Relaxed structures: I4/mmm Ba2ZnN2(001) on Pca21 PtGeSe(010)

2 cells of Ba2ZnN2(001) on 1 of PtGeSe(010), with [110] along [001]; the film is strained by +3.0% and +2.5% in the plane and −1.3% along its normal. The learned potential PET-MAD placed the film on the substrate, for up to three pairs of terminations. DFT then relaxed up to 6 Å on each side of the interface, with the rest of the substrate held and the rest of the film rigid, and the same atoms of each slab alone.

The interface (16 Ba, 16 Ge, 16 N, 16 Pt, 16 Se and 8 Zn atoms), relaxed in r2SCAN+rVV10:
88
Lattice="6.0099 0 0 0 6.0374 0 0 0 64" pbc="T T F"
Se 0.707 3.715 7.569
Se 3.711 5.343 7.571
Pt 2.983 3.028 8.448
Pt 5.991 6.031 8.446
Ge 2.283 0.704 8.983
Ge 5.288 2.317 8.982
Ge 2.249 3.743 10.627
Ge 5.253 5.313 10.624
Pt 6.002 3.059 11.28
Pt 2.996 5.999 11.28
Se 0.676 0.713 12.025
Se 3.685 2.306 12.026
Se 0.693 3.721 13.702
Se 3.698 5.335 13.702
Pt 0.022 0.053 14.454
Pt 3.027 2.965 14.454
Ge 2.297 0.715 15.155
Ge 5.302 2.304 15.155
Ge 2.297 3.734 16.68
Ge 5.302 5.322 16.68
Pt 0.022 3.072 17.381
Pt 3.027 5.984 17.381
Se 0.693 0.702 18.132
Se 3.698 2.316 18.132
Se 0.693 3.721 19.795
Se 3.698 5.335 19.795
Pt 0.022 0.053 20.546
Pt 3.027 2.965 20.546
Ge 2.297 0.715 21.247
Ge 5.302 2.304 21.247
Ge 2.297 3.734 22.772
Ge 5.302 5.322 22.772
Pt 0.022 3.072 23.473
Pt 3.027 5.984 23.473
Se 0.693 0.702 24.225
Se 3.698 2.316 24.225
Se 0.695 3.719 25.896
Se 3.702 5.329 25.894
Pt 0.013 0.03 26.659
Pt 3.018 2.978 26.654
Ge 2.267 0.731 27.296
Ge 5.271 2.276 27.3
Ge 2.318 3.734 28.913
Ge 5.335 5.312 28.929
Pt 0.044 3.02 29.511
Pt 3.061 6.013 29.511
Se 3.776 2.306 30.342
Se 0.783 0.668 30.365
Ba 2.008 4.373 32.831
Ba 5.088 1.269 33.197
N 5.611 3.851 33.679
N 2.571 0.691 33.755
Zn 5.091 4.252 35.344
Zn 2.082 1.2 35.389
Ba 1.98 4.306 37.144
N 4.815 4.492 37.13
Ba 4.985 1.296 37.211
N 1.775 1.495 37.156
Ba 1.947 1.326 39.656
Ba 4.952 4.344 39.656
N 4.951 1.321 39.814
N 1.946 4.34 39.814
Zn 4.952 1.324 41.639
Zn 1.947 4.343 41.639
N 4.952 1.324 43.464
N 1.947 4.343 43.464
Ba 1.948 1.326 43.621
Ba 4.952 4.345 43.621
Ba 4.952 1.326 46.031
Ba 1.947 4.344 46.031
N 1.946 1.321 46.19
N 4.951 4.34 46.19
Zn 1.947 1.324 48.014
Zn 4.952 4.343 48.014
N 1.947 1.324 49.839
N 4.952 4.343 49.839
Ba 4.952 1.326 49.997
Ba 1.948 4.345 49.997
Ba 1.946 1.325 52.387
Ba 4.951 4.344 52.387
N 4.948 1.325 52.511
N 1.943 4.343 52.511
Zn 4.96 1.324 54.33
Zn 1.955 4.343 54.33
N 4.974 1.324 56.136
N 1.969 4.343 56.136
Ba 1.966 1.33 56.467
Ba 4.971 4.349 56.467

The strained slab of I4/mmm Ba2ZnN2(001) alone (16 Ba, 16 N and 8 Zn atoms), relaxed in r2SCAN+rVV10:
40
Lattice="6.0099 0 0 0 6.0374 0 0 0 38.4" pbc="T T F"
Ba 5.051 1.21 7.638
Ba 2.047 4.229 7.638
N 2.446 0.784 7.959
N 5.451 3.802 7.959
Zn 2.048 1.202 9.679
Zn 5.053 4.221 9.679
N 1.808 1.458 11.46
N 4.812 4.477 11.46
Ba 4.957 1.296 11.607
Ba 1.952 4.314 11.607
Ba 1.93 1.321 14.014
Ba 4.935 4.339 14.014
N 4.934 1.316 14.172
N 1.929 4.335 14.172
Zn 4.935 1.319 15.997
Zn 1.93 4.338 15.997
N 4.935 1.319 17.822
N 1.93 4.338 17.822
Ba 1.93 1.321 17.98
Ba 4.935 4.34 17.98
Ba 4.935 1.321 20.389
Ba 1.93 4.339 20.389
N 1.929 1.316 20.548
N 4.934 4.335 20.548
Zn 1.93 1.319 22.372
Zn 4.935 4.338 22.372
N 1.93 1.319 24.197
N 4.935 4.338 24.197
Ba 4.935 1.321 24.355
Ba 1.93 4.34 24.355
Ba 1.929 1.32 26.745
Ba 4.934 4.339 26.745
N 4.931 1.319 26.869
N 1.926 4.338 26.869
Zn 4.943 1.319 28.688
Zn 1.938 4.338 28.688
N 4.957 1.319 30.494
N 1.952 4.338 30.494
Ba 1.949 1.325 30.825
Ba 4.954 4.344 30.825
